Relaxed surfaces of NaYP2S6 (P-1)

Miller indices refer to the conventional cell with roughly a = 6.9 Å, b = 7.1 Å, c = 9.1 Å, alpha = 87.2°, beta = 87.5°, gamma = 87.8°. A slab's termination, or an adsorbate's site, needn't be the most stable one. Unless it was free, the lattice is the bulk crystal's, which may come from another functional.

A (011) slab (4 Na, 8 P, 24 S and 4 Y atoms), relaxed in r2SCAN:
40
Lattice="6.9368 0 0 -0.048 11.3457 0 0 0 25.4466" pbc="T T F"
S 4.975 7.339 7.817
S 6.28 4.28 8.027
Na 0.317 9.319 8.254
S 3.115 10.22 8.383
S 6.072 0.921 8.496
S 2.889 2.537 8.522
P 3.577 8.319 8.881
S 1.993 7.065 9.077
P 6.461 2.728 9.279
Y 3.998 5.039 9.343
P 1.615 2.713 10.085
Y 4.255 0.44 10.54
S 6.075 9.667 10.75
P 4.478 8.427 10.921
S 5.347 3.034 10.992
S 1.886 4.437 11.082
S 1.682 1.079 11.285
S 4.938 6.54 11.47
Na 0.855 7.271 11.884
S 3.088 9.378 12.064
S 5.268 0.406 13.383
Na 0.565 2.513 13.563
S 3.418 3.244 13.977
S 6.674 8.704 14.161
S 6.471 5.347 14.365
P 3.878 1.357 14.525
S 3.01 6.75 14.454
S 2.282 0.117 14.696
Y 4.102 9.344 14.907
P 6.742 7.07 15.362
Y 4.358 4.744 16.104
P 1.895 7.055 16.167
S 6.364 2.719 16.37
P 4.779 1.465 16.565
S 5.467 7.247 16.925
S 2.285 8.863 16.951
S 5.194 10.909 17.064
Na 1.102 0.465 17.192
S 2.077 5.504 17.42
S 3.382 2.445 17.63

A (001) slab (4 Na, 8 P, 24 S and 4 Y atoms), relaxed in r2SCAN:
40
Lattice="6.9368 0 0 0.2744 7.155 0 0 0 32.5206" pbc="T T F"
S 2.401 6.166 7.508
P 3.523 0.496 7.79
S 2.74 2.388 7.793
Na 0.439 0.85 9.031
S 4.965 7.043 9.35
S 6.132 3.432 9.385
Y 3.604 4.616 9.495
S 1.674 5.848 11.016
S 2.57 2.626 11.293
P 6.195 3.488 11.405
P 1.338 4.097 11.956
S 5.013 4.985 12.134
S 5.803 1.751 12.325
S 2.82 0.466 13.896
Y 3.955 3.064 13.983
S 1.397 4.183 13.973
Na 0.278 6.791 14.217
S 5.859 1.858 15.705
S 4.948 5.312 15.693
P 3.558 6.808 15.674
P 4.297 1.256 16.846
S 2.908 2.751 16.828
S 1.997 6.205 16.815
Na 0.641 1.272 18.303
S 6.459 3.88 18.547
Y 3.901 5 18.538
S 4.762 0.442 18.624
S 2.053 6.312 20.196
S 2.843 3.078 20.387
P 6.518 3.967 20.565
P 1.661 4.575 21.116
S 5.286 5.437 21.228
S 6.182 2.215 21.505
Y 4.252 3.447 23.026
S 1.724 4.631 23.136
S 2.891 1.02 23.171
Na 0.205 0.058 23.49
P 4.058 0.412 24.731
S 5.116 5.675 24.727
S 5.455 1.898 25.013

A (011) slab (6 Na, 12 P, 36 S and 6 Y atoms), relaxed in r2SCAN with the first 22 atoms held:
60
Lattice="6.9368 0 0 -0.048 11.3457 0 0 0 31.2203" pbc="T T F"
S 3.134 9.352 12.023
S 5.222 0.432 13.424
Na 0.559 2.488 13.735
S 6.669 8.631 13.976
S 3.373 3.253 14.226
S 6.367 5.267 14.36
S 3.093 6.665 14.383
P 3.833 1.337 14.617
S 2.268 0.064 14.801
Y 4.115 9.302 14.842
P 6.738 7.04 15.222
P 1.893 6.97 15.998
S 6.411 2.6 16.42
Y 4.516 4.708 16.378
P 4.846 1.327 16.603
S 5.538 7.345 16.837
S 2.264 8.743 16.861
S 5.258 10.757 16.995
S 1.962 5.378 17.244
Na 1.184 0.177 17.485
S 3.457 2.233 17.797
S 5.497 4.657 19.198
S 5.031 7.357 7.774
S 6.357 4.306 8.079
Na 0.362 9.327 8.224
S 3.155 10.233 8.368
S 6.125 0.952 8.533
S 2.926 2.506 8.585
P 3.633 8.328 8.843
S 2.053 7.063 9.022
P 6.512 2.751 9.335
Y 4.044 5.039 9.337
P 1.659 2.725 10.156
Y 4.27 0.461 10.548
S 6.113 9.701 10.717
P 4.542 8.43 10.88
S 5.377 3.054 11.029
S 1.973 4.453 11.131
S 1.719 1.106 11.375
S 5.023 6.545 11.416
Na 0.937 7.25 11.749
Na 0.757 6.76 19.472
S 0.023 1.558 19.845
S 3.608 7.465 19.804
S 6.658 9.557 20.089
S 3.253 10.955 20.191
P 4.089 5.58 20.34
S 2.518 4.308 20.503
Y 4.409 2.203 20.672
P 0.035 11.285 21.064
Y 4.587 8.971 21.884
P 2.119 11.259 21.886
S 6.578 6.947 22.198
P 4.998 5.682 22.378
S 5.752 0.158 22.635
S 2.554 1.712 22.688
S 5.476 3.777 22.852
Na 1.332 4.683 22.996
S 2.274 9.704 23.141
S 3.6 6.653 23.446
